Relaxed point defects in Sr4Sc2O6Te (I4/mmm)

Each is one defect in a periodic cell, named by the atoms that it adds and removes. Nearby atoms may have rearranged, and its site needn't be the most stable one. Unless it was free, the lattice is the bulk crystal's, which may come from another functional.

One interstitial Sr atom (O54Sc18Sr37Te9, charge +2), loosely relaxed in r2SCAN+rVV10:
118
Lattice="12.2481 0 0 0 12.2481 0 6.1241 6.1241 13.4718" pbc="T T T"
Te 8.177 8.177 0.047
Te 12.232 8.178 0.04
Sr 2.112 2.045 1.831
Sr 6.052 2.043 1.831
Sr 10.204 2.04 1.782
Sr 10.208 6.109 1.838
Sr 10.209 10.222 1.839
Sr 2.041 6.162 1.88
Sr 6.126 6.162 1.881
Sr 2.038 10.172 1.879
Sr 6.127 10.174 1.881
O 8.109 2.041 3.248
O 12.302 2.042 3.247
O 10.206 4.018 3.307
O 10.206 12.312 3.304
O 2.062 4.103 3.375
O 6.102 4.102 3.372
O 4.083 6.139 3.408
O 8.227 6.134 3.435
O 12.188 6.134 3.434
O 4.082 10.196 3.403
O 8.227 10.196 3.435
O 12.188 10.196 3.435
O 2.062 12.233 3.369
O 6.102 12.233 3.372
O 4.081 2.045 3.472
O 2.032 8.167 3.453
O 6.136 8.168 3.455
Sc 8.113 4.045 3.598
Sc 12.299 4.046 3.599
Sc 8.113 12.285 3.598
Sc 12.299 12.285 3.597
Sc 4.082 4.1 3.747
Sc 4.084 8.167 3.725
Sc 4.082 12.238 3.744
Sc 8.163 8.164 3.888
Sc 12.253 8.165 3.887
O 10.208 8.165 4.141
Sr 10.208 5.606 5.188
Sr 10.207 10.724 5.186
Sr 10.207 14.288 5.315
Sr 6.044 6.155 5.441
Sr 14.37 6.158 5.44
Sr 6.043 10.176 5.439
Sr 14.372 10.176 5.439
Sr 6.187 14.292 5.364
Sr 14.226 14.288 5.362
O 8.219 3.943 5.593
O 12.191 3.942 5.593
O 8.224 12.391 5.591
O 12.191 12.392 5.591
O 4.086 4.203 5.719
O 4.082 8.17 5.714
O 4.078 12.126 5.715
O 7.876 8.164 5.871
O 12.539 8.163 5.87
Sr 10.209 8.167 6.733
O 10.206 5.83 7.6
O 10.209 10.502 7.598
O 6.243 14.283 7.756
O 10.204 14.29 7.757
O 14.173 14.29 7.754
O 5.983 6.184 7.879
O 14.43 6.181 7.878
O 5.986 10.153 7.877
O 14.426 10.153 7.876
Sr 8.203 3.999 8.029
Sr 12.21 4.001 8.028
Sr 8.196 12.33 8.027
Sr 12.216 12.328 8.026
Sr 4.081 4.145 8.107
Sr 4.083 12.189 8.104
Sr 4.084 8.167 8.154
Sr 7.651 8.167 8.283
Sr 12.765 8.167 8.281
O 10.209 8.165 9.306
Sc 10.208 6.123 9.582
Sc 10.208 10.209 9.579
Sc 6.136 14.289 9.729
Sc 10.206 14.29 9.745
Sc 14.273 14.29 9.727
Sc 6.088 6.074 9.872
Sc 14.328 6.074 9.872
Sc 6.088 10.26 9.87
Sc 14.328 10.259 9.869
O 8.178 6.189 10.036
O 12.239 6.189 10.037
O 8.178 10.142 10.037
O 12.238 10.142 10.038
O 10.207 12.237 10.012
O 16.329 14.29 10.002
O 10.206 16.343 10.015
O 6.143 12.27 10.103
O 14.269 12.27 10.099
O 8.177 14.289 10.065
O 12.234 14.289 10.063
O 6.143 16.311 10.096
O 14.269 16.311 10.099
O 16.332 6.069 10.223
O 6.061 8.167 10.166
O 14.355 8.166 10.165
O 16.332 10.265 10.22
Sr 8.148 8.165 11.639
Sr 12.267 8.166 11.639
Sr 8.203 12.245 11.591
Sr 12.208 12.245 11.591
Sr 16.329 12.32 11.641
Sr 8.203 16.334 11.59
Sr 12.207 16.334 11.59
Sr 16.33 16.261 11.641
Sr 16.332 8.167 11.688
Te 10.203 6.128 13.416
Te 10.206 10.203 13.41
Te 6.141 10.221 13.463
Te 14.272 10.225 13.455
Te 10.204 14.302 13.461
Te 6.142 18.349 13.464
Te 14.27 18.346 13.461

One interstitial Sc atom (O54Sc19Sr36Te9, charge +3), relaxed in r2SCAN+rVV10:
118
Lattice="12.2481 0 0 0 12.2481 0 6.1241 6.1241 13.4718" pbc="T T T"
Te 4.092 4.108 0.011
Te 4.087 8.163 -0.001
Te 4.09 12.227 0.011
Sr 2.067 2.041 1.828
Sr 6.095 2.041 1.83
Sr 10.207 2.039 1.807
Sr 10.209 6.138 1.815
Sr 10.208 10.198 1.817
Sr 2.029 6.158 1.88
Sr 6.137 6.16 1.881
Sr 2.028 10.174 1.882
Sr 6.138 10.173 1.882
O 8.119 2.043 3.323
O 12.293 2.043 3.323
O 10.208 8.167 3.282
O 4.081 2.04 3.446
O 10.206 4.035 3.354
O 2.051 4.099 3.413
O 6.112 4.099 3.411
O 4.083 6.137 3.418
O 4.083 10.192 3.414
O 2.05 12.233 3.415
O 6.112 12.232 3.414
O 10.205 12.297 3.354
O 8.204 6.123 3.457
O 12.21 6.122 3.455
O 8.205 10.209 3.461
O 12.21 10.209 3.467
Sc 8.134 4.053 3.64
Sc 12.278 4.052 3.639
O 1.995 8.164 3.556
O 6.172 8.165 3.556
Sc 8.134 12.28 3.64
Sc 12.277 12.28 3.642
Sc 4.081 4.081 3.699
Sc 4.081 12.248 3.701
Sc 4.084 8.164 3.752
Sc 8.233 8.166 3.764
Sc 12.182 8.164 3.765
Sr 10.207 5.663 5.23
Sr 10.204 10.668 5.234
Sr 6.038 6.06 5.383
Sr 14.374 6.061 5.383
Sr 6.032 10.269 5.384
Sr 14.383 10.268 5.383
Sr 6.152 14.292 5.36
Sr 10.207 14.291 5.353
Sr 14.26 14.291 5.361
O 8.232 4.024 5.647
O 12.178 4.027 5.648
O 8.243 12.314 5.648
O 12.167 12.315 5.65
O 4.083 4.178 5.693
O 4.083 8.176 5.716
O 4.08 12.147 5.694
O 11.926 8.15 5.798
O 8.489 8.164 5.797
Sc 10.208 8.161 6.768
O 10.197 6.395 7.674
O 10.212 9.926 7.672
O 6.063 6.211 7.822
O 14.349 6.209 7.822
O 6.065 10.129 7.825
O 14.344 10.129 7.822
O 6.211 14.285 7.772
O 10.209 14.303 7.755
O 14.203 14.289 7.773
Sr 8.115 4.003 8.083
Sr 12.301 3.999 8.084
Sr 4.082 4.107 8.104
Sr 4.081 8.167 8.116
Sr 4.084 12.232 8.105
Sr 8.106 12.332 8.085
Sr 12.307 12.332 8.085
Sr 7.685 8.169 8.234
Sr 12.727 8.17 8.236
Sc 10.206 6.181 9.706
Sc 10.207 10.149 9.703
Sc 10.209 14.29 9.72
Sc 6.091 6.093 9.832
Sc 14.321 6.094 9.831
Sc 6.091 10.242 9.834
Sc 14.321 10.242 9.832
Sc 6.126 14.292 9.765
Sc 14.29 14.291 9.767
O 10.208 12.207 9.92
O 10.207 16.373 9.931
O 8.162 6.162 10.015
O 12.251 6.161 10.011
O 8.163 10.17 10.012
O 12.251 10.171 10.016
O 8.18 14.29 10.048
O 12.237 14.29 10.05
O 16.332 14.291 10.021
O 6.139 16.321 10.049
O 16.33 6.079 10.147
O 6.076 8.167 10.117
O 10.206 8.165 10.14
O 14.338 8.167 10.117
O 16.33 10.254 10.147
O 6.139 12.262 10.055
O 14.275 12.261 10.054
O 14.276 16.322 10.05
Sr 8.177 8.165 11.649
Sr 12.234 8.165 11.645
Sr 8.199 12.239 11.589
Sr 12.215 12.239 11.589
Sr 16.332 12.28 11.639
Sr 8.196 16.341 11.591
Sr 12.216 16.341 11.59
Sr 16.332 16.302 11.639
Sr 16.332 8.166 11.664
Te 6.151 14.282 13.447
Te 14.258 14.281 13.447
Te 6.137 10.227 13.468
Te 14.265 10.232 13.467
Te 6.147 18.356 13.468
Te 14.263 18.363 13.466

One interstitial Sc atom (O54Sc19Sr36Te9, charge +2, atomic moments summing to 0.6 μB), loosely relaxed in r2SCAN+rVV10:
118
Lattice="12.2481 0 0 0 12.2481 0 6.1241 6.1241 13.4718" pbc="T T T"
Te 0.009 4.12 0.006
Te 8.16 4.119 -0.001
Te 0.01 12.216 0.007
Te 8.158 12.218 0
Te 4.08 4.11 0.08
Te 4.081 12.227 0.088
Sr 2.072 2.039 1.841
Sr 6.092 2.04 1.836
Sr 10.208 2.038 1.803
Sr 10.206 6.151 1.816
Sr 10.207 10.182 1.824
Sr 2.034 6.164 1.883
Sr 6.134 6.165 1.883
Sr 2.031 10.167 1.888
Sr 6.134 10.168 1.885
O 8.128 2.04 3.303
O 12.286 2.04 3.319
O 10.207 4.04 3.333
O 10.207 8.164 3.32
O 10.207 12.286 3.333
O 2.049 4.098 3.415
O 6.116 4.098 3.409
O 4.083 6.141 3.429
O 12.217 6.126 3.448
O 4.082 10.189 3.418
O 2.046 12.231 3.424
O 6.117 12.232 3.419
O 4.081 2.04 3.459
O 8.196 6.125 3.458
O 8.196 10.205 3.465
O 12.216 10.2 3.477
Sc 8.139 4.051 3.628
Sc 12.274 4.054 3.634
O 1.997 8.163 3.568
O 6.167 8.164 3.561
Sc 8.141 12.279 3.636
Sc 12.27 12.274 3.644
Sc 4.084 4.079 3.692
Sc 4.084 12.251 3.693
Sc 4.083 8.165 3.769
Sc 8.226 8.165 3.807
Sc 12.186 8.16 3.808
Sr 10.2 5.705 5.197
Sr 10.194 10.617 5.216
Sr 6.037 6.046 5.38
Sr 14.379 6.04 5.379
Sr 6.023 10.278 5.382
Sr 14.403 10.288 5.38
Sr 6.194 14.295 5.367
Sr 10.205 14.287 5.352
Sr 14.228 14.292 5.365
O 8.219 3.994 5.628
O 12.189 4.017 5.636
O 8.244 12.339 5.637
O 12.166 12.328 5.644
O 4.086 4.191 5.687
O 4.087 8.192 5.731
O 4.08 12.129 5.687
O 11.95 8.113 5.838
O 8.453 8.158 5.831
Sc 10.212 8.131 6.88
O 10.1 6.16 7.583
O 10.157 10.092 7.594
O 6.028 6.19 7.816
O 14.409 6.186 7.814
O 6.036 10.158 7.819
O 14.391 10.17 7.817
O 6.217 14.276 7.759
O 10.224 14.314 7.753
O 14.181 14.283 7.76
Sr 12.231 4.029 8.075
Sr 4.088 4.126 8.096
Sr 8.199 4.066 8.069
Sr 4.093 8.167 8.128
Sr 4.089 12.22 8.095
Sr 8.171 12.287 8.077
Sr 12.25 12.305 8.079
Sr 7.633 8.173 8.196
Sr 12.817 8.181 8.187
Sc 10.204 6.295 9.633
Sc 10.208 10.045 9.644
Sc 6.145 14.295 9.737
Sc 10.209 14.294 9.722
Sc 14.274 14.295 9.743
Sc 6.093 6.091 9.828
Sc 14.327 6.091 9.822
Sc 6.092 10.249 9.831
Sc 14.328 10.252 9.83
O 10.211 12.178 9.909
O 10.212 16.407 9.927
O 8.156 6.197 9.991
O 12.256 6.2 9.952
O 8.158 10.144 9.988
O 12.257 10.14 9.971
O 16.331 14.295 9.994
O 6.043 8.17 10.105
O 14.378 8.171 10.106
O 6.153 12.265 10.067
O 14.262 12.266 10.068
O 8.191 14.291 10.062
O 12.227 14.292 10.067
O 6.152 16.323 10.059
O 14.26 16.324 10.058
O 16.333 6.064 10.165
O 16.333 10.276 10.163
O 10.194 8.17 10.463
Sr 8.223 12.222 11.568
Sr 12.193 12.221 11.569
Sr 16.333 12.304 11.625
Sr 16.332 16.286 11.625
Sr 8.223 16.365 11.566
Sr 12.191 16.368 11.566
Sr 8.148 8.165 11.681
Sr 12.259 8.166 11.666
Sr 16.331 8.168 11.66
Te 14.276 14.291 13.45
Te 6.14 14.287 13.451
Te 10.206 14.286 13.465

O in place of one Sr atom (O55Sc18Sr35Te9, charge -2), loosely relaxed in r2SCAN+rVV10:
117
Lattice="12.2481 0 0 0 12.2481 0 6.1241 6.1241 13.4718" pbc="T T T"
Te 8.198 4.039 0.013
Te 0.006 4.058 0.002
Te 0.163 8.131 0.006
Te 3.596 8.214 0.033
Te 8.496 8.176 0.033
Te 4.099 12.211 0.022
Te 8.166 12.219 0.018
Te 12.245 12.237 0.026
O 5.589 8.434 0.139
Sr 6.141 6.274 1.528
Sr 6.131 2.023 1.845
Sr 6.163 10.171 1.827
Sr 2.045 2.018 1.888
Sr 10.21 2.028 1.881
Sr 2.018 6.051 1.887
Sr 10.242 6.091 1.853
Sr 10.253 10.21 1.904
Sr 1.986 10.259 1.944
O 6.122 4.064 3.284
O 4.088 6.132 3.316
O 8.165 6.121 3.283
O 4.079 10.195 3.33
O 8.167 2.036 3.435
O 12.248 2.033 3.404
O 2.052 4.052 3.417
O 12.256 6.09 3.37
O 10.228 8.145 3.409
O 6.128 8.166 3.351
O 8.196 10.195 3.43
O 10.229 12.25 3.39
O 4.092 2.024 3.471
O 10.207 4.072 3.493
O 2.03 8.156 3.478
O 6.138 12.245 3.477
O 2.029 12.259 3.472
Sc 4.119 4.108 3.646
Sc 8.134 4.111 3.646
O 12.245 10.202 3.578
Sc 12.249 4.065 3.743
Sc 4.084 8.144 3.661
Sc 8.169 8.131 3.652
Sc 4.098 12.225 3.735
Sc 8.179 12.239 3.73
Sc 12.251 8.125 3.767
Sc 12.242 12.259 3.842
Sr 6.131 6.111 5.315
Sr 6.135 14.427 5.34
Sr 14.254 6.091 5.405
Sr 10.184 6.168 5.396
Sr 6.074 10.145 5.356
Sr 14.43 10.15 5.402
Sr 10.113 10.171 5.395
Sr 10.193 14.243 5.396
Sr 14.274 14.346 5.39
O 4.212 4.16 5.631
O 7.95 4.17 5.629
O 8.186 8.061 5.637
O 4.136 8.224 5.642
O 12.392 4.079 5.705
O 12.21 7.891 5.712
O 4.053 12.006 5.691
O 8.344 12.201 5.694
O 12.178 12.422 5.807
O 6.082 6.197 7.744
O 10.11 9.846 7.739
O 14.338 9.863 7.744
O 6.097 14.156 7.738
O 14.634 14.443 7.729
O 10.005 14.654 7.713
O 10.158 6.008 7.808
O 14.4 6.094 7.805
O 6.219 10.186 7.755
Sr 4.058 4.112 8.043
Sr 8.188 4.136 8.029
Sr 12.184 4.127 8.106
Sr 4.036 8.109 8.062
Sr 8.168 8.145 8.058
Sr 12.252 8.137 8.095
Sr 8.052 12.221 8.055
Sr 4.145 12.3 8.06
Sr 12.263 12.195 8.289
O 10.072 12.227 9.617
Sc 10.179 14.29 9.641
Sc 6.111 6.129 9.713
Sc 6.123 10.16 9.733
Sc 10.211 10.158 9.693
Sc 14.286 10.161 9.708
O 14.42 12.214 9.691
Sc 6.124 14.273 9.724
O 12.252 14.348 9.688
Sc 14.322 14.268 9.678
Sc 10.209 6.089 9.803
Sc 14.293 6.087 9.798
O 12.244 10.088 9.812
O 12.252 6.097 10.019
O 6.129 12.211 10.044
O 6.118 16.321 9.976
O 8.15 6.112 10.051
O 16.342 6.106 10.103
O 6.125 8.142 10.094
O 10.197 8.117 10.149
O 8.161 10.146 10.087
O 16.342 10.146 10.054
O 8.143 14.281 10.062
O 16.362 14.268 10.135
O 14.311 16.299 10.13
O 14.303 8.119 10.154
O 10.208 16.303 10.193
Sr 8.211 12.18 11.499
Sr 16.291 12.2 11.54
Sr 8.126 16.353 11.545
Sr 8.173 8.149 11.607
Sr 12.252 8.203 11.589
Sr 16.326 8.151 11.611
Sr 16.36 16.306 11.587
Sr 12.266 16.1 11.651
Te 10.195 10.192 13.469

O in place of one Sr atom (O55Sc18Sr35Te9, charge -4), relaxed in r2SCAN+rVV10:
117
Lattice="12.2481 0 0 0 12.2481 0 6.1241 6.1241 13.4718" pbc="T T T"
Te 12.256 4.075 0.022
Te 0.012 8.172 0.015
Te 8.164 12.239 0.043
Te 12.256 12.239 0.042
Te 4.092 4.067 0.123
Te 8.191 4.066 0.063
Te 4.091 8.167 0.123
Te 8.192 8.17 0.057
Sr 2.061 2.063 1.85
Sr 6.139 2.042 1.858
Sr 10.189 2.05 1.92
Sr 2.039 6.139 1.877
Sr 6.147 6.135 1.874
Sr 10.225 6.141 1.92
Sr 2.042 10.191 1.862
Sr 6.136 10.197 1.855
Sr 10.207 10.182 2.027
O 12.256 2.079 3.31
O 2.07 12.264 3.303
O 6.115 12.252 3.333
O 4.105 2.042 3.411
O 2.059 4.095 3.379
O 6.132 4.08 3.357
O 4.085 6.125 3.398
O 8.181 6.131 3.351
O 12.268 6.134 3.423
O 2.046 8.167 3.353
O 6.13 8.169 3.386
O 4.089 10.208 3.407
O 8.12 10.195 3.404
O 12.29 10.208 3.447
O 8.152 2.052 3.471
O 10.215 4.093 3.52
O 10.219 8.108 3.5
O 10.201 12.274 3.479
Sc 12.291 12.274 3.644
Sc 4.092 4.089 3.684
Sc 12.291 4.105 3.733
Sc 4.088 8.156 3.67
Sc 4.083 12.25 3.676
Sc 8.137 12.237 3.739
Sc 8.143 4.104 3.751
Sc 8.161 8.172 3.798
Sc 12.268 8.18 3.828
Sr 10.07 6.152 5.437
Sr 14.331 6.15 5.425
Sr 6.044 10.19 5.381
Sr 14.328 10.189 5.425
Sr 6.04 14.334 5.379
Sr 10.396 14.349 5.443
Sr 6.104 6.112 5.453
Sr 14.229 14.233 5.453
O 4.09 8.161 5.65
O 4.097 12.217 5.645
O 12.383 12.435 5.575
O 12.398 3.985 5.693
O 4.205 4.099 5.654
O 8.026 4.27 5.707
O 7.959 7.886 5.727
O 12.618 8.051 5.745
O 7.954 12.159 5.68
Sr 10.378 10.929 5.94
O 10.243 9.398 7.646
O 10.192 15.004 7.622
O 14.668 10.09 7.744
O 14.694 14.403 7.747
O 5.949 6.123 7.843
O 10.244 6.113 7.823
O 14.468 6.073 7.815
O 5.963 10.259 7.784
O 5.971 14.216 7.781
O 10.082 12.161 8.02
Sr 7.694 12.253 8.031
Sr 4.076 4.086 8.065
Sr 8.29 4.099 8.135
Sr 12.134 4.114 8.121
Sr 4.069 8.148 8.07
Sr 8.283 8.118 8.114
Sr 12.179 8.082 8.112
Sr 4.011 12.241 8.054
Sc 10.289 13.831 9.299
Sc 10.273 10.523 9.382
Sc 14.282 14.249 9.648
Sc 14.282 10.228 9.652
Sc 6.116 6.114 9.796
Sc 10.218 6.129 9.833
Sc 14.315 6.1 9.785
Sc 6.088 10.185 9.762
O 8.211 14.172 9.848
Sc 6.093 14.292 9.764
O 8.19 10.277 9.872
O 12.237 14.283 9.93
O 12.255 10.176 9.977
O 8.158 6.124 10.069
O 12.277 6.118 10.07
O 6.139 8.168 10.116
O 14.302 8.162 10.07
O 6.07 12.238 10.108
O 14.412 12.239 10.094
O 6.165 16.306 10.109
O 10.207 16.35 10.127
O 14.284 16.298 10.103
O 16.338 6.103 10.215
O 10.206 8.165 10.159
O 16.328 10.172 10.178
O 16.335 14.31 10.176
O 10.25 12.213 10.596
Sr 8.241 8.249 11.542
Sr 12.212 8.241 11.545
Sr 12.339 12.236 11.527
Sr 8.265 16.223 11.532
Sr 12.19 16.222 11.532
Sr 16.308 8.17 11.623
Sr 8.182 12.238 11.595
Sr 16.328 12.243 11.618
Sr 16.312 16.301 11.641
Te 10.208 6.122 13.459

O in place of one Sr atom (O55Sc18Sr35Te9, charge -3, atomic moments summing to 0.7 μB), relaxed in r2SCAN+rVV10:
117
Lattice="12.2481 0 0 0 12.2481 0 6.1241 6.1241 13.4718" pbc="T T T"
Te 4.073 4.043 0.024
Te 8.184 4.041 0.026
Te 8.562 8.141 0.006
Te 0.012 8.164 0.004
Te 4.096 12.208 0.007
Te 8.156 12.218 0.005
Te 12.25 12.236 0.015
O 5.955 8.568 0.183
Sr 6.127 6.386 1.416
Sr 2.04 2.018 1.884
Sr 6.124 2.028 1.858
Sr 10.212 2.029 1.887
Sr 2.013 6.088 1.858
Sr 10.24 6.095 1.853
Sr 2.002 10.211 1.899
Sr 6.15 10.198 1.852
Sr 10.247 10.205 1.898
O 6.116 4.038 3.333
O 8.17 6.122 3.312
O 4.074 10.204 3.346
O 8.176 2.036 3.413
O 12.248 2.034 3.414
O 2.044 4.055 3.395
O 4.066 6.13 3.374
O 12.252 6.094 3.367
O 6.127 8.167 3.38
O 10.22 8.151 3.434
O 2.022 12.247 3.435
O 10.23 12.25 3.38
O 4.072 2.021 3.454
O 10.208 4.069 3.497
O 2.028 8.163 3.46
O 8.191 10.205 3.458
O 6.134 12.273 3.54
Sc 4.105 4.108 3.638
Sc 8.132 4.111 3.645
Sc 4.084 8.146 3.647
O 12.243 10.196 3.569
Sc 12.254 4.071 3.741
Sc 8.162 8.134 3.658
Sc 4.078 12.228 3.739
Sc 8.184 12.247 3.749
Sc 12.248 8.125 3.757
Sc 12.246 12.25 3.823
Sr 6.125 6.107 5.294
Sr 6.125 14.427 5.339
Sr 14.263 6.087 5.389
Sr 10.173 6.163 5.39
Sr 6.052 10.12 5.351
Sr 10.125 10.173 5.392
Sr 14.406 10.151 5.391
Sr 10.189 14.248 5.405
Sr 14.281 14.339 5.392
O 4.175 4.119 5.632
O 7.969 4.142 5.634
O 8.169 8.062 5.644
O 4.137 8.25 5.639
O 12.404 4.099 5.709
O 12.218 7.9 5.708
O 3.99 12.035 5.696
O 8.401 12.252 5.708
O 12.193 12.393 5.796
O 6.08 6.183 7.74
O 10.121 9.833 7.738
O 14.314 9.871 7.744
O 6.229 10.212 7.75
O 6.088 14.149 7.738
O 14.604 14.422 7.731
O 10.06 14.671 7.727
O 10.107 6.028 7.804
O 14.451 6.123 7.795
Sr 4.048 4.099 8.047
Sr 8.2 4.121 8.044
Sr 12.167 4.102 8.122
Sr 4.024 8.096 8.054
Sr 8.18 8.126 8.058
Sr 12.245 8.139 8.091
Sr 8.046 12.216 8.068
Sr 4.132 12.304 8.064
Sr 12.269 12.193 8.283
O 10.073 12.221 9.598
Sc 6.113 6.119 9.712
Sc 6.125 10.161 9.729
Sc 10.206 10.161 9.694
Sc 14.282 10.157 9.709
O 14.422 12.206 9.701
Sc 6.12 14.271 9.725
Sc 10.191 14.278 9.667
O 12.255 14.333 9.7
Sc 14.314 14.262 9.688
Sc 10.2 6.086 9.802
Sc 14.292 6.086 9.786
O 12.239 10.079 9.825
O 12.249 6.121 9.96
O 16.343 10.137 10.044
O 6.122 12.211 10.048
O 8.143 14.277 10.047
O 6.118 16.315 9.977
O 8.144 6.101 10.073
O 16.344 6.107 10.11
O 6.128 8.14 10.078
O 8.159 10.15 10.095
O 16.359 14.269 10.113
O 14.309 16.303 10.103
O 10.184 8.116 10.155
O 14.305 8.118 10.163
O 10.205 16.309 10.174
Sr 8.196 12.207 11.537
Sr 8.165 8.145 11.611
Sr 16.33 8.144 11.609
Sr 12.245 8.196 11.59
Sr 16.299 12.202 11.551
Sr 8.136 16.307 11.579
Sr 16.355 16.303 11.591
Sr 12.254 16.061 11.689
Te 6.119 10.183 13.46
Te 9.766 14.248 13.458

O in place of one Sc atom (O55Sc17Sr36Te9, charge -1), loosely relaxed in r2SCAN+rVV10:
117
Lattice="12.2481 0 0 0 12.2481 0 6.1241 6.1241 13.4718" pbc="T T T"
Te 8.187 0.007 0.016
Te 4.068 4.076 0.017
Te 12.257 8.177 0.042
Sr 10.131 10.122 1.738
Sr 6.115 10.183 1.844
Sr 6.131 2.063 1.861
Sr 10.328 2.072 1.895
Sr 2.032 6.133 1.891
Sr 6.107 6.12 1.88
Sr 10.194 6.115 1.851
Sr 2.059 10.355 1.934
Sr 1.949 1.933 2.01
O 11.656 11.708 3.002
O 8.164 6.13 3.335
O 4.041 6.15 3.329
O 10.208 8.161 3.302
O 8.179 10.191 3.317
O 6.196 12.266 3.317
O 12.201 2.156 3.379
O 2.041 4.112 3.441
O 6.147 4.063 3.386
O 10.213 4.177 3.373
O 6.124 8.16 3.418
O 1.974 8.325 3.409
O 4.18 10.213 3.394
O 4.141 2.046 3.452
O 8.302 1.997 3.451
O 12.037 10.372 3.465
O 10.333 12.077 3.511
O 2.179 12.209 3.543
O 12.278 6.181 3.584
Sc 4.076 4.074 3.732
Sc 8.198 4.08 3.731
Sc 12.203 8.148 3.737
Sc 4.06 8.203 3.735
Sc 8.168 8.158 3.705
Sc 8.135 12.209 3.676
Sc 12.24 4.086 3.793
Sc 4.145 12.246 3.784
Sr 13.904 14.002 5.327
Sr 6.108 6.119 5.393
Sr 10.085 6.11 5.396
Sr 14.444 6.108 5.386
Sr 6.135 10.224 5.403
Sr 13.899 10.488 5.378
Sr 10.492 14.021 5.378
Sr 6.128 14.254 5.383
Sr 10.248 10.272 5.472
O 8.139 12.117 5.647
O 4.176 4.324 5.688
O 8.137 4.307 5.684
O 4.113 7.973 5.686
O 8.253 8.11 5.673
O 12.138 8.47 5.678
O 4.446 12.224 5.736
O 12.192 3.837 5.75
O 12.177 12.237 5.956
O 14.081 6.15 7.745
O 6.126 6.191 7.79
O 10.383 6.156 7.776
O 6.171 10.025 7.789
O 10.042 10.21 7.845
O 14.364 10.321 7.779
O 10.008 14.239 7.785
O 14.422 14.164 7.758
O 6.186 14.441 7.763
Sr 4.137 4.04 8.048
Sr 8.16 4.027 8.049
Sr 12.235 4.148 8.082
Sr 12.227 8.126 8.06
Sr 4.147 8.193 8.054
Sr 8.138 8.196 8.074
Sr 4.02 12.238 8.066
Sr 8.224 12.233 8.067
Sr 12.247 12.219 8.241
Sc 10.217 6.129 9.748
Sc 14.273 6.131 9.709
Sc 14.301 10.208 9.744
Sc 6.137 14.295 9.731
Sc 10.181 14.287 9.744
Sc 14.303 14.278 9.717
Sc 6.132 6.132 9.758
Sc 6.132 10.193 9.758
Sc 10.179 10.193 9.802
O 8.184 6.125 10.01
O 16.309 6.122 9.987
O 14.284 8.169 10.037
O 12.245 10.202 10.042
O 6.13 12.248 9.988
O 12.243 14.29 9.996
O 10.213 16.33 10.043
O 14.285 16.326 10.007
O 12.253 6.122 10.144
O 6.119 8.165 10.11
O 10.214 8.158 10.093
O 8.151 10.204 10.147
O 16.338 10.211 10.078
O 10.196 12.248 10.106
O 14.287 12.247 10.125
O 8.154 14.29 10.133
O 16.346 14.286 10.072
O 6.12 16.332 10.062
Sr 16.322 16.338 11.546
Sr 8.167 8.158 11.629
Sr 12.257 8.169 11.602
Sr 16.32 8.161 11.584
Sr 12.242 12.247 11.623
Sr 8.158 12.254 11.618
Sr 16.337 12.25 11.589
Sr 8.172 16.339 11.594
Sr 12.251 16.32 11.581
Te 6.124 6.122 13.298
Te 14.273 14.277 13.407
Te 10.222 6.124 13.466
Te 6.13 10.233 13.465
Te 14.298 10.195 13.46
Te 10.183 14.307 13.469
